Relaxed crystal structures

CsDyZnSe3 (Cmcm), relaxed in r2SCAN+rVV10:
{"group": "Cmcm", "cell": {"a": 4.126, "b": 15.801, "c": 10.893}, "sites": [["Cs", "4c", 0, 0.2588, 0.25], ["Dy", "4a", 0, 0, 0], ["Zn", "4c", 0, 0.5408, 0.25], ["Se", "4c", 0, 0.9459, 0.25], ["Se", "8f", 0, 0.3809, 0.5583]]}

KDyZnSe3 (Cmcm), relaxed in r2SCAN+rVV10:
{"group": "Cmcm", "cell": {"a": 4.096, "b": 14.414, "c": 10.855}, "sites": [["K", "4c", 0, 0.2533, 0.25], ["Dy", "4a", 0, 0, 0], ["Zn", "4c", 0, 0.5379, 0.25], ["Se", "4c", 0, 0.9337, 0.25], ["Se", "8f", 0, 0.3704, 0.563]]}
